Relaxed crystal structures

Re2Al (I4/mmm), relaxed in PBEsol:
{"group": "I4/mmm", "cell": {"a": 2.972, "c": 9.577}, "sites": [["Re", "4e", 0, 0, 0.3309], ["Al", "2a", 0, 0, 0]]}

PrGa2Al2 (I4/mmm), relaxed in r2SCAN:
{"group": "I4/mmm", "cell": {"a": 4.216, "c": 11.159}, "sites": [["Pr", "2a", 0, 0, 0], ["Ga", "4e", 0, 0, 0.3878], ["Al", "4d", 0, 0.5, 0.25]]}

CeGa2Al2 (I4/mmm), relaxed in r2SCAN:
{"group": "I4/mmm", "cell": {"a": 4.216, "c": 11.129}, "sites": [["Ce", "2a", 0, 0, 0], ["Ga", "4e", 0, 0, 0.3871], ["Al", "4d", 0, 0.5, 0.25]]}
